Relaxed surfaces of GeAs2Te4 (Cm)

Miller indices refer to the conventional cell with roughly a = 7.2 Å, b = 4.1 Å, c = 13.6 Å, beta = 100.3°. A slab's termination, or an adsorbate's site, needn't be the most stable one. Unless it was free, the lattice is the bulk crystal's, which may come from another functional.

A (001) slab (2 As, 1 Ge and 4 Te atoms), relaxed in r2SCAN+rVV10 with the first 3 atoms held:
7
Lattice="4.0923 0 0 2.0461 3.5954 0 0 0 24.5621" pbc="T T F"
Te 2.046 3.4 10.539
Ge 2.046 1.2 12.28
Te 4.092 2.232 14.002
Te 2.046 0.993 7.144
As 4.092 2.354 8.683
As 4.092 0.05 15.868
Te 2.046 1.069 17.409
